Relaxed point defects in GeSi7C8 (P63mc)

Each is one defect in a periodic cell, named by the atoms that it adds and removes. Nearby atoms may have rearranged, and its site needn't be the most stable one. Unless it was free, the lattice is the bulk crystal's, which may come from another functional.

One interstitial C atom (C49Ge6Si42, charge +2), loosely relaxed in r2SCAN:
97
Lattice="0 0 10.1426 9.2866 5.3616 0 0 10.7232 0" pbc="T T T"
C 5.109 13.127 1.484
C 1.49 2.681 1.876
C 6.187 5.35 1.882
C 0.009 5.353 1.878
C 4.652 8.047 1.878
C 7.739 8.02 1.868
C 1.567 8.051 1.868
C 3.1 10.731 1.883
C 7.825 13.405 1.864
C 3.061 5.413 1.97
C 0 10.713 1.973
C 6.231 10.651 1.957
C 4.206 2.928 2.227
Si 1.524 4.465 2.543
Si 0.065 7.135 2.522
Si 9.245 7.14 2.536
Si 3.094 7.205 2.533
Si 6.198 7.163 2.521
Si 1.548 9.804 2.533
Si 4.639 9.816 2.542
Si 7.789 9.772 2.532
Si 7.736 15.175 2.543
Si 2.85 1.691 2.641
Si 6.462 12.37 2.561
Si 4.615 4.716 2.653
C 0.004 1.834 4.416
C 1.51 4.426 4.423
C 0.02 7.136 4.423
C 6.203 7.148 4.426
C 3.106 7.206 4.415
C 1.6 9.79 4.412
C 4.601 9.795 4.418
C 7.806 9.787 4.411
C 6.213 12.555 4.388
C 7.697 15.153 4.418
C 4.704 4.467 4.472
C 3.076 12.484 4.484
Si 4.66 13.398 5.047
Si 1.526 2.682 5.087
Si 0.012 5.348 5.062
Ge 3.081 5.375 5.098
Si 6.227 5.374 5.076
Si 1.564 8.037 5.063
Si 4.652 8.037 5.062
Si 7.754 8.036 5.066
Ge 0.011 10.716 5.077
Si 3.095 10.679 5.077
Ge 6.208 10.697 5.067
Si 7.767 13.401 5.054
C 6.213 5.365 6.95
C 4.657 8.031 6.95
C 3.1 10.698 6.95
C 4.667 13.387 6.944
C 7.766 13.388 6.935
C 1.554 2.671 6.964
C 0.016 5.349 6.95
C 1.566 8.028 6.951
C 7.756 8.03 6.953
C 0.015 10.712 7.046
C 6.216 10.704 7.029
C 3.108 5.356 7.057
Si 4.648 11.574 7.545
Si 6.24 14.304 7.534
Si 0.009 3.568 7.595
Si 3.098 3.557 7.578
Si 1.546 6.253 7.605
Si 4.674 6.257 7.6
Si 7.75 6.255 7.605
Si 0.027 8.913 7.592
Si 3.111 8.916 7.593
Si 6.209 8.901 7.594
Si 1.571 11.609 7.601
Si 7.772 11.61 7.59
C 4.617 11.573 9.428
C 6.26 14.308 9.442
C 3.125 3.499 9.484
C 0.021 3.563 9.502
C 1.519 6.268 9.489
C 4.711 6.278 9.485
C 7.709 6.268 9.491
C 0.033 8.869 9.474
C 3.115 8.927 9.502
C 6.213 8.855 9.477
C 1.613 11.634 9.485
C 7.81 11.633 9.479
Si 4.716 13.358 9.796
Si 1.561 2.658 10.118
Si 0.021 5.351 10.124
Ge 3.119 5.359 10.132
Si 6.202 5.366 10.115
Si 1.568 8.028 10.118
Si 4.663 8.035 10.124
Si 7.754 8.023 10.119
Ge 0.014 10.707 10.138
Si 3.099 10.714 10.116
Ge 6.226 10.686 10.115
Si 7.794 13.387 10.102

One interstitial C atom (C49Ge6Si42, charge +4), loosely relaxed in r2SCAN:
97
Lattice="0 0 10.1426 9.2866 5.3616 0 0 10.7232 0" pbc="T T T"
Si 6.219 5.379 0.028
Si 1.543 8.008 0.029
Si 4.644 8.012 0.028
Si 7.707 8.056 0.028
Si 9.259 10.74 0.028
Si 7.767 13.418 0.028
Si 1.372 2.779 0.11
Si 4.818 2.784 0.112
Ge 9.219 5.321 0.069
Ge 3.096 5.446 0.072
Si 3.091 10.521 0.112
Ge 6.26 10.683 0.069
C 1.53 2.69 1.931
C 4.657 2.69 1.932
C 6.199 5.365 1.906
C 1.546 8.031 1.906
C 4.641 8.031 1.906
C 7.728 8.048 1.906
C 3.093 10.703 1.931
C 9.275 10.727 1.906
C 7.745 13.41 1.905
C 0.019 0.011 2
C 3.094 5.335 1.998
C 6.167 10.736 1.997
Si 3.093 1.786 2.545
Si 1.515 4.476 2.579
Si 4.67 4.477 2.579
Si 7.72 4.458 2.567
Si 6.188 7.148 2.559
Si 3.092 7.167 2.567
Si 9.261 7.168 2.579
Si 1.55 9.799 2.58
Si 4.634 9.798 2.579
Si 7.752 9.819 2.566
Si 6.212 12.53 2.578
Si 9.283 12.509 2.558
C 3.094 1.786 4.445
C 1.492 4.446 4.445
C 4.695 4.448 4.445
C 7.691 4.441 4.442
C 3.095 7.199 4.443
C 9.276 7.204 4.444
C 1.59 9.793 4.445
C 4.596 9.791 4.444
C 7.781 9.804 4.443
C 6.2 12.566 4.444
C 6.189 7.148 4.453
C 9.285 12.51 4.453
Si 1.532 2.688 5.049
Si 4.658 2.689 5.048
Si 3.094 10.705 5.048
Ge 3.095 5.36 5.084
Si 6.197 5.366 5.079
Ge 9.285 5.361 5.084
Si 1.546 8.034 5.08
Si 4.643 8.034 5.079
Si 7.731 8.045 5.079
Ge 6.189 10.723 5.083
Si 9.279 10.727 5.078
Si 7.745 13.407 5.078
C 1.534 2.688 6.956
C 4.656 2.688 6.955
C 6.2 5.365 6.973
C 1.548 8.032 6.975
C 4.641 8.033 6.973
C 7.73 8.047 6.974
C 3.095 10.707 6.955
C 9.278 10.726 6.973
C 7.746 13.409 6.972
C 3.096 5.36 7.081
C 0.001 10.723 7.08
C 6.19 10.723 7.08
Si 1.562 0.902 7.502
Si 3.096 3.558 7.5
Si 4.63 11.624 7.499
Si 6.214 3.587 7.586
Si 1.527 6.254 7.606
Si 4.666 6.256 7.605
Si 7.729 6.272 7.606
Si 0.01 8.917 7.606
Si 3.095 8.91 7.587
Si 6.18 8.917 7.606
Si 9.264 8.948 7.588
Si 7.751 11.635 7.605
C 3.101 12.51 9.43
C 1.811 1.046 9.476
C 3.096 3.265 9.472
C 6.252 3.609 9.506
C 1.488 6.242 9.502
C 4.706 6.25 9.5
C 7.719 6.31 9.502
C 0.035 8.889 9.502
C 3.093 8.865 9.507
C 6.15 8.889 9.501
C 9.224 8.971 9.507
C 7.764 11.675 9.5
C 4.379 11.766 9.472

One interstitial C atom (C49Ge6Si42, charge -2), loosely relaxed in r2SCAN:
97
Lattice="0 0 10.1426 9.2866 5.3616 0 0 10.7232 0" pbc="T T T"
Si 1.551 2.684 0.015
Si 4.625 2.677 0.015
Ge 3.091 5.357 0.031
Si 6.202 5.357 0.013
Si 1.541 8.021 0.016
Si 7.73 8.034 0.022
Ge 0.015 10.72 0.023
Ge 6.169 10.722 0.018
Si 9.266 10.721 0.016
Si 7.739 13.397 0.021
C 3.131 10.226 1.668
C 1.506 2.806 1.889
C 4.657 2.769 1.899
C 6.229 5.356 1.899
C 4.697 7.925 1.886
C 1.49 7.964 1.906
C 7.751 8.033 1.913
C 9.231 10.738 1.902
C 7.715 13.393 1.911
C 3.089 5.367 2.006
C 0.01 10.719 1.984
C 6.167 10.72 1.99
Si 6.227 7.11 2.538
Si 3.081 7.161 2.546
Si 4.655 9.705 2.501
Si 1.566 9.795 2.548
Si 9.247 12.491 2.543
Si 7.742 15.174 2.546
Si 0.051 1.799 2.562
Si 1.482 4.528 2.551
Si 4.685 4.513 2.553
Si 7.728 9.816 2.551
Si 6.141 12.524 2.565
Si 3.07 2.151 2.697
C 2.939 11.187 2.769
C 7.684 4.44 4.436
C 1.458 4.492 4.442
C 4.714 4.49 4.442
C 6.212 7.139 4.447
C 3.087 7.207 4.438
C 1.534 9.713 4.444
C 4.626 9.736 4.392
C 7.776 9.801 4.438
C 0.022 1.853 4.451
C 9.25 12.5 4.454
C 6.159 12.578 4.452
C 3.088 2.049 4.6
Si 3.072 10.804 4.667
Si 1.519 2.76 5.141
Si 4.659 2.758 5.141
Ge 3.088 5.372 5.086
Si 6.208 5.374 5.083
Si 1.524 8.019 5.089
Si 4.646 8.031 5.07
Si 7.747 8.044 5.074
Ge 0.018 10.708 5.085
Ge 6.156 10.71 5.075
Si 9.253 10.736 5.085
Si 7.72 13.409 5.077
C 3.092 10.731 6.902
C 1.517 2.704 7.017
C 4.661 2.706 7.015
C 6.198 5.361 6.98
C 1.534 8.015 6.97
C 4.646 8.024 6.955
C 7.734 8.041 6.973
C 9.267 10.721 6.982
C 7.732 13.406 6.975
C 3.088 5.358 7.066
C -0.001 10.719 7.066
C 6.18 10.719 7.056
Si 3.091 8.94 7.544
Si 3.09 3.562 7.634
Si 6.199 3.578 7.637
Si 1.526 6.254 7.632
Si 4.653 6.255 7.62
Si 7.734 6.262 7.627
Si 0.004 8.916 7.622
Si 6.179 8.918 7.614
Si 9.266 8.939 7.637
Si 1.582 11.616 7.597
Si 4.602 11.617 7.59
Si 7.735 11.625 7.623
C 3.096 8.863 9.437
C 3.091 3.52 9.513
C 1.485 6.259 9.512
C 4.701 6.257 9.5
C 7.693 6.282 9.508
C 6.186 8.87 9.505
C 9.27 8.933 9.532
C 1.609 11.646 9.504
C 4.586 11.646 9.49
C 7.778 11.645 9.505
C 9.285 14.232 9.51
C 6.196 14.293 9.535
Si 4.644 8.011 10.139
Si 3.101 10.64 10.068

One interstitial C atom (C49Ge6Si42, charge -4), relaxed in r2SCAN:
97
Lattice="0 0 10.1426 9.2866 5.3616 0 0 10.7232 0" pbc="T T T"
Ge 3.123 5.343 0.008
Ge 6.203 10.802 0.034
Si 7.634 13.328 0.032
Ge 9.259 16.066 0.01
Si 4.755 13.336 0.053
C 6.197 12.534 0.722
C 1.513 2.68 1.885
C 6.184 5.365 1.889
C 1.57 8.044 1.886
C 4.625 8.018 1.883
C 7.751 8.018 1.882
C 3.088 10.725 1.894
C 9.284 10.722 1.889
C 0.009 0.025 1.985
C 4.459 2.784 2.047
C 3.078 5.394 1.983
C 7.904 13.502 2.042
C 6.186 10.528 2.152
Si 1.538 4.457 2.52
Si 3.091 7.167 2.523
Si 6.185 7.158 2.51
Si 9.283 7.164 2.523
Si 1.547 9.82 2.524
Si 6.183 12.513 2.471
Si 3.055 1.811 2.558
Si 4.614 4.48 2.568
Si 7.753 4.475 2.562
Si 0.025 7.171 2.551
Si 4.626 9.782 2.564
Si 7.744 9.783 2.562
C 0 1.844 4.422
C 1.521 4.418 4.407
C 4.701 4.469 4.447
C 7.676 4.468 4.443
C 3.094 7.206 4.423
C 6.188 7.18 4.421
C 1.571 9.784 4.411
C 4.551 9.789 4.449
C 7.825 9.79 4.447
C 6.189 12.565 4.418
C 0.023 7.124 4.456
C 3.069 12.484 4.462
Ge 6.189 10.718 5.044
Si 4.649 13.403 5.043
Si 7.731 13.404 5.039
Si 1.547 2.671 5.075
Si 0.033 5.337 5.062
Ge 3.1 5.361 5.088
Si 6.189 5.394 5.062
Ge 9.276 5.361 5.086
Si 1.546 8.032 5.072
Si 4.632 8.051 5.073
Si 7.748 8.051 5.073
Si 3.062 10.701 5.066
C 4.64 2.682 6.928
C 0.034 5.335 6.921
C 6.187 5.4 6.922
C 3.061 10.7 6.925
C 7.738 13.407 6.924
C 1.549 2.672 6.966
C 1.543 8.035 6.965
C 4.638 8.045 6.965
C 7.74 8.042 6.964
C 6.192 10.718 7.019
C 3.099 5.357 7.062
C 9.28 5.357 7.061
Si 3.115 3.543 7.635
Si 0.01 3.573 7.602
Si 6.189 3.608 7.56
Si 1.537 6.251 7.619
Si 4.661 6.267 7.616
Si 7.72 6.265 7.614
Si 3.084 8.939 7.606
Si 6.192 8.939 7.622
Si 1.561 11.61 7.623
Si 4.605 11.611 7.574
Si 7.781 11.609 7.563
Si 9.268 14.268 7.63
C 7.944 11.585 9.344
C 6.19 3.74 9.367
C 4.458 11.585 9.364
C 1.569 0.909 9.503
C 3.118 3.497 9.508
C 0.025 3.559 9.506
C 1.535 6.27 9.501
C 4.693 6.321 9.495
C 7.693 6.312 9.494
C 3.075 8.928 9.508
C 6.193 8.886 9.497
C 9.265 14.22 9.506
Si 1.569 2.665 10.137
Si 0.024 5.357 10.114
Si 6.191 5.388 10.112
Si 1.527 8.027 10.137
Si 4.64 8.065 10.136
Si 7.741 8.059 10.135
Si 3.08 10.722 10.12

One interstitial C atom (C49Ge6Si42, charge +1, atomic moments summing to 0.5 μB), loosely relaxed in r2SCAN:
97
Lattice="0 0 10.1426 9.2866 5.3616 0 0 10.7232 0" pbc="T T T"
C 5.124 13.117 1.481
C 1.501 2.673 1.892
C 0.008 5.349 1.88
C 6.172 5.342 1.872
C 4.649 8.042 1.879
C 7.747 8.003 1.87
C 1.558 8.066 1.871
C 3.11 10.74 1.897
C 7.813 13.392 1.859
C 3.034 5.452 1.97
C 6.25 10.605 1.959
C 9.281 16.07 1.975
C 4.199 2.937 2.253
Si 1.527 4.465 2.541
Si 0.054 7.138 2.515
Si 9.255 7.135 2.536
Si 3.08 7.215 2.531
Si 6.195 7.151 2.514
Si 1.551 9.815 2.533
Si 4.645 9.809 2.541
Si 7.792 9.754 2.53
Si 6.414 12.342 2.521
Si 7.721 15.163 2.533
Si 4.571 4.688 2.613
Si 2.9 1.716 2.677
C 1.508 4.42 4.425
C 0.017 7.131 4.418
C 6.198 7.148 4.42
C 3.1 7.209 4.416
C 9.285 7.192 4.42
C 1.595 9.786 4.416
C 4.594 9.793 4.421
C 7.806 9.782 4.412
C 6.202 12.545 4.369
C 7.688 15.15 4.412
C 4.694 4.471 4.455
C 3.049 12.465 4.524
Si 4.645 13.394 5.023
Si 7.754 13.391 5.036
Si 1.523 2.672 5.1
Si 0.011 5.343 5.06
Ge 3.082 5.372 5.094
Si 6.212 5.371 5.062
Si 1.558 8.036 5.063
Si 4.647 8.037 5.06
Si 7.75 8.033 5.064
Ge 0.004 10.711 5.074
Si 3.087 10.679 5.091
Ge 6.204 10.699 5.061
C 6.214 5.371 6.935
C 4.672 13.392 6.932
C 7.768 13.386 6.918
C 1.554 2.674 6.977
C 0.017 5.349 6.951
C 1.566 8.03 6.953
C 4.657 8.032 6.95
C 7.758 8.032 6.954
C 0.016 10.713 7.045
C 3.103 10.695 6.962
C 6.217 10.704 7.026
C 3.107 5.357 7.056
Si 6.246 14.309 7.52
Si 0.014 3.569 7.603
Si 3.109 3.556 7.588
Si 1.547 6.255 7.606
Si 4.674 6.257 7.597
Si 7.749 6.255 7.602
Si 0.024 8.912 7.589
Si 3.114 8.92 7.601
Si 6.21 8.903 7.594
Si 1.575 11.611 7.609
Si 4.652 11.585 7.552
Si 7.771 11.613 7.587
C 4.628 11.594 9.431
C 6.286 14.327 9.4
C 3.146 3.503 9.495
C 0.03 3.566 9.509
C 1.518 6.275 9.488
C 4.713 6.28 9.482
C 7.714 6.274 9.487
C 0.038 8.871 9.472
C 3.121 8.933 9.509
C 6.218 8.855 9.475
C 1.619 11.637 9.493
C 7.812 11.635 9.476
Si 4.764 13.387 9.852
Si 1.581 2.661 10.135
Si 0.022 5.355 10.128
Ge 3.116 5.364 10.139
Si 6.209 5.365 10.107
Si 1.571 8.036 10.123
Si 4.667 8.035 10.127
Si 7.761 8.024 10.123
Ge 0.017 10.71 10.14
Si 3.115 10.73 10.128
Ge 6.225 10.686 10.121
Si 7.792 13.394 10.096

One interstitial C atom (C49Ge6Si42, charge +3, atomic moments summing to 0.6 μB), relaxed in r2SCAN:
97
Lattice="0 0 10.1426 9.2866 5.3616 0 0 10.7232 0" pbc="T T T"
Si 6.22 5.378 0.025
Si 1.545 8.007 0.025
Si 4.642 8.01 0.024
Si 7.707 8.058 0.025
Si 9.258 10.739 0.024
Si 7.767 13.42 0.025
Si 1.394 2.766 0.098
Si 4.796 2.77 0.1
Ge 9.259 5.345 0.068
Ge 3.096 5.394 0.069
Si 3.092 10.547 0.099
Ge 6.22 10.707 0.069
C 1.533 2.687 1.924
C 4.655 2.688 1.925
C 6.198 5.365 1.906
C 1.548 8.032 1.906
C 4.641 8.032 1.906
C 7.729 8.048 1.906
C 3.093 10.708 1.924
C 9.276 10.726 1.905
C 7.745 13.409 1.906
C 0.013 0.008 2.007
C 3.095 5.343 2.007
C 6.174 10.732 2.006
Si 3.093 1.786 2.541
Si 1.518 4.476 2.577
Si 4.668 4.476 2.578
Si 7.722 4.459 2.567
Si 6.189 7.148 2.557
Si 3.093 7.164 2.567
Si 9.263 7.166 2.578
Si 1.55 9.801 2.578
Si 4.635 9.801 2.577
Si 7.751 9.821 2.566
Si 6.21 12.528 2.578
Si 9.284 12.509 2.557
C 3.094 1.786 4.44
C 1.491 4.444 4.444
C 4.695 4.446 4.444
C 7.689 4.439 4.442
C 3.095 7.202 4.442
C 9.278 7.206 4.444
C 1.592 9.794 4.444
C 4.594 9.793 4.444
C 7.783 9.803 4.442
C 6.198 12.568 4.444
C 6.19 7.148 4.455
C 9.285 12.51 4.455
Si 1.536 2.686 5.058
Si 4.654 2.687 5.058
Ge 3.094 5.362 5.086
Si 6.196 5.363 5.081
Ge 9.285 5.361 5.086
Si 1.549 8.036 5.082
Si 4.641 8.036 5.081
Si 7.734 8.046 5.081
Si 3.094 10.71 5.058
Ge 6.19 10.722 5.086
Si 9.28 10.724 5.081
Si 7.742 13.407 5.081
C 1.536 2.687 6.955
C 4.653 2.686 6.955
C 6.197 5.364 6.976
C 1.547 8.033 6.976
C 4.642 8.035 6.975
C 7.731 8.046 6.976
C 3.095 10.709 6.955
C 9.279 10.726 6.975
C 7.744 13.408 6.975
C 3.095 5.362 7.071
C 9.285 5.36 7.071
C 6.192 10.722 7.071
Si 1.561 0.901 7.532
Si 3.095 3.559 7.53
Si 4.63 11.624 7.53
Si 6.206 3.583 7.588
Si 1.531 6.253 7.609
Si 4.661 6.255 7.609
Si 7.731 6.269 7.61
Si 0.008 8.921 7.61
Si 3.095 8.918 7.588
Si 6.181 8.921 7.609
Si 9.271 8.944 7.588
Si 7.748 11.632 7.609
C 4.42 11.744 9.45
C 3.1 12.512 9.395
C 1.769 1.021 9.453
C 3.094 3.318 9.45
C 6.243 3.605 9.508
C 1.492 6.24 9.505
C 4.701 6.248 9.504
C 7.722 6.307 9.506
C 0.035 8.894 9.506
C 3.094 8.875 9.509
C 6.15 8.894 9.505
C 9.233 8.965 9.509
C 7.761 11.671 9.504

One interstitial C atom (C49Ge6Si42, charge -1, atomic moments summing to 0.5 μB), loosely relaxed in r2SCAN:
97
Lattice="0 0 10.1426 9.2866 5.3616 0 0 10.7232 0" pbc="T T T"
Si 1.549 2.683 0.012
Si 4.626 2.676 0.012
Ge 3.091 5.355 0.025
Si 6.201 5.355 0.009
Si 7.729 8.032 0.017
Ge 0.011 10.717 0.019
Ge 6.174 10.718 0.013
Si 9.267 10.721 0.01
Si 7.737 13.394 0.017
C 3.133 10.265 1.711
C 1.493 2.794 1.894
C 4.658 2.761 1.901
C 6.23 5.353 1.896
C 4.693 7.92 1.877
C 1.497 7.951 1.886
C 7.746 8.029 1.91
C 9.234 10.733 1.898
C 7.716 13.391 1.91
C 3.089 5.358 2.003
C 0.023 10.714 1.991
C 6.165 10.711 1.988
Si 3.088 7.147 2.545
Si 6.225 7.106 2.538
Si 4.682 9.668 2.518
Si 9.242 12.483 2.541
Si 0.027 1.804 2.564
Si 1.48 4.526 2.555
Si 4.689 4.511 2.557
Si 1.527 9.717 2.55
Si 7.73 9.813 2.552
Si 6.146 12.522 2.566
Si 7.738 15.17 2.551
Si 3.06 2.198 2.705
C 2.99 11.203 2.766
C 7.684 4.442 4.437
C 1.459 4.492 4.443
C 4.715 4.493 4.443
C 6.208 7.147 4.446
C 3.088 7.21 4.432
C 1.537 9.733 4.433
C 4.621 9.749 4.397
C 7.776 9.804 4.437
C 9.254 12.506 4.449
C 0.018 1.855 4.451
C 6.161 12.58 4.452
C 3.09 2.05 4.602
Si 3.074 10.807 4.725
Si 1.515 2.763 5.146
Si 4.664 2.764 5.145
Ge 3.089 5.373 5.086
Si 6.208 5.378 5.085
Si 1.528 8.024 5.085
Si 4.643 8.035 5.072
Si 7.745 8.048 5.078
Ge 0.008 10.716 5.089
Ge 6.163 10.717 5.08
Si 9.253 10.738 5.086
Si 7.721 13.411 5.08
C 3.091 10.734 6.891
C 1.518 2.705 7.019
C 4.661 2.705 7.016
C 6.199 5.362 6.979
C 1.535 8.023 6.965
C 4.644 8.027 6.955
C 7.734 8.043 6.974
C 9.267 10.724 6.98
C 7.731 13.406 6.975
C 3.089 5.359 7.063
C 0.001 10.721 7.066
C 6.178 10.72 7.057
Si 3.091 8.942 7.543
Si 3.091 3.565 7.635
Si 6.199 3.58 7.636
Si 1.528 6.254 7.623
Si 4.654 6.255 7.616
Si 7.734 6.264 7.625
Si 0 8.918 7.618
Si 6.18 8.918 7.613
Si 9.266 8.942 7.636
Si 1.579 11.62 7.596
Si 4.605 11.618 7.59
Si 7.734 11.625 7.622
C 3.093 8.875 9.445
C 3.09 3.517 9.515
C 1.486 6.257 9.504
C 4.7 6.255 9.496
C 7.695 6.279 9.509
C 6.185 8.868 9.503
C 9.27 8.932 9.533
C 1.608 11.642 9.508
C 4.586 11.641 9.495
C 7.778 11.643 9.505
C 9.282 14.23 9.507
C 6.195 14.291 9.535
Si 1.538 8.013 10.136
Si 4.645 8.005 10.127
Si 3.101 10.652 10.065

One interstitial Si atom (C48Ge6Si43, charge +3, atomic moments summing to 0.3 μB), loosely relaxed in r2SCAN:
97
Lattice="0 0 10.1426 9.2866 5.3616 0 0 10.7232 0" pbc="T T T"
Ge 0.014 0.007 0.005
Ge 3.085 5.371 0.007
Ge 6.194 10.708 0.007
Si 6.183 3.575 1.277
C 1.561 2.696 1.883
C 6.194 5.326 1.867
C 4.631 8.032 1.884
C 7.75 8.024 1.881
C 1.539 8.061 1.881
C 3.116 10.727 1.883
C 9.272 10.716 1.883
C 4.679 13.422 1.866
C 7.705 13.424 1.866
C 3.053 5.392 1.982
C 0.034 10.742 1.98
C 6.197 10.672 1.982
Si 0.012 1.817 2.548
Si 3.059 1.765 2.53
Si 0.04 7.119 2.526
Si 3.073 7.188 2.549
Si 6.187 7.195 2.527
Si 1.581 9.825 2.547
Si 4.62 9.8 2.55
Si 7.762 9.791 2.547
Si 1.508 4.463 2.55
Si 4.516 4.537 2.651
Si 7.849 4.536 2.657
Si 6.185 12.366 2.654
C 0.002 1.844 4.422
C 3.102 1.791 4.425
C 1.489 4.439 4.423
C 6.187 7.136 4.424
C 3.088 7.207 4.422
C 1.598 9.803 4.422
C 4.589 9.793 4.423
C 7.785 9.794 4.422
C 9.273 12.513 4.423
C 4.678 4.443 4.464
C 7.69 4.44 4.469
C 6.187 12.554 4.466
Ge 0.026 0.015 5.097
Si 1.54 2.688 5.064
Si 4.634 2.676 5.086
Ge 3.06 5.378 5.1
Si 6.186 5.368 5.085
Si 1.551 8.05 5.063
Si 4.631 8.042 5.064
Si 7.746 8.041 5.063
Si 3.098 10.713 5.063
Ge 6.188 10.685 5.1
Si 9.279 10.713 5.064
Si 7.742 13.396 5.085
C 1.546 2.679 6.952
C 4.642 2.68 6.987
C -0.001 5.361 6.952
C 6.189 5.361 6.986
C 1.546 8.041 6.952
C 4.642 8.042 6.952
C 7.736 8.042 6.952
C 3.093 10.723 6.952
C 7.738 13.402 6.986
C 0.007 0.004 7.056
C 3.085 5.366 7.059
C 6.19 10.712 7.059
Si 1.567 0.905 7.607
Si 0 3.574 7.588
Si 3.073 3.57 7.59
Si 6.193 3.574 7.567
Si 1.527 6.267 7.609
Si 4.635 6.276 7.59
Si 7.746 6.275 7.59
Si 0.021 8.931 7.59
Si 3.095 8.936 7.589
Si 6.19 8.912 7.608
Si 4.629 11.599 7.59
Si 7.753 11.599 7.59
C 1.603 0.925 9.495
C 3.057 3.537 9.479
C 0.004 3.575 9.502
C 1.498 6.287 9.498
C 4.657 6.316 9.477
C 7.727 6.31 9.477
C 0.043 8.898 9.477
C 3.099 8.939 9.502
C 6.194 8.876 9.498
C 4.593 11.603 9.48
C 7.798 11.599 9.477
C 6.199 14.3 9.585
Si 4.488 2.592 10.034
Si 6.187 5.549 10.036
Si 7.9 13.308 10.035
Si 1.528 2.673 10.135
Si 0.018 5.346 10.136
Si 1.569 8.039 10.135
Si 4.639 8.065 10.136
Si 7.746 8.063 10.134
Si 3.079 10.71 10.135

One interstitial Ge atom (C48Ge7Si42, charge +4), loosely relaxed in r2SCAN:
97
Lattice="0 0 10.1426 9.2866 5.3616 0 0 10.7232 0" pbc="T T T"
Ge 3.096 5.391 0.002
Ge 9.266 5.357 0.002
Ge 4.666 11.607 1.259
C 1.511 2.707 1.879
C 4.654 2.69 1.887
C 0.001 5.376 1.879
C 6.205 5.354 1.88
C 1.566 8.044 1.881
C 4.648 7.998 1.882
C 7.729 8.044 1.879
C 3.092 10.722 1.89
C 7.787 13.431 1.883
C 0.014 0.014 1.974
C 3.096 5.349 1.974
C 6.193 10.73 2
Si 1.527 4.481 2.548
Si 7.746 4.484 2.55
Si 6.206 7.129 2.538
Si 0.03 7.151 2.538
Si 9.267 7.168 2.549
Si 7.804 9.797 2.547
Si 4.663 4.524 2.561
Si 3.089 7.14 2.55
Si 1.511 9.791 2.561
Si 2.938 1.881 2.664
Si 4.634 9.638 2.68
Si 6.361 12.62 2.68
C 0.004 1.848 4.421
C 1.501 4.442 4.421
C 4.7 4.439 4.421
C 6.196 7.148 4.434
C 0.01 7.154 4.434
C 3.102 7.204 4.422
C 1.605 9.806 4.421
C 7.791 9.807 4.415
C 7.698 15.166 4.422
C 3.091 1.797 4.489
C 4.597 9.788 4.487
C 6.212 12.578 4.487
Ge 0.002 0.009 5.08
Si 1.517 2.705 5.091
Si 4.655 2.704 5.088
Si 0.012 5.365 5.062
Ge 3.095 5.364 5.078
Si 6.206 5.362 5.066
Si 1.561 8.041 5.067
Si 4.645 8.007 5.092
Si 7.747 8.04 5.063
Si 3.085 10.713 5.088
Ge 6.214 10.716 5.096
Si 7.778 13.43 5.093
C 0.012 5.363 6.948
C 7.748 8.043 6.948
C 1.542 2.692 6.963
C 4.652 2.689 6.978
C 3.103 5.365 7.044
C 6.199 5.366 6.951
C 1.553 8.042 6.952
C 4.647 8.028 6.963
C 0.005 10.725 7.045
C 3.096 10.723 6.978
C 7.76 13.417 6.964
C 6.207 10.721 7.074
Si 4.64 11.625 7.538
Si 1.541 0.917 7.581
Si 3.081 3.579 7.581
Si 6.222 3.595 7.569
Si 1.546 6.263 7.595
Si 4.664 6.252 7.605
Si 7.735 6.264 7.595
Si 0.019 8.932 7.605
Si 3.098 8.91 7.568
Si 6.2 8.889 7.571
Si 9.284 8.945 7.591
Si 7.792 11.642 7.571
C 1.561 0.945 9.47
C 3.066 3.549 9.471
C 0 3.582 9.505
C 6.232 3.606 9.484
C 1.511 6.285 9.484
C 4.702 6.283 9.493
C 7.7 6.283 9.484
C 6.2 8.819 9.466
C 0.013 8.885 9.493
C 3.092 8.896 9.483
C 4.595 11.651 9.487
C 7.855 11.678 9.466
Ge 6.377 10.623 9.947
Si 4.648 2.861 9.982
Si 2.946 10.64 9.977
Si 1.541 2.693 10.125
Si 0.042 5.363 10.131
Si 6.207 5.395 10.13
Si 1.531 8.021 10.131
Si 4.645 8.023 10.129
Si 7.762 8.016 10.13
Si 7.765 13.421 10.129
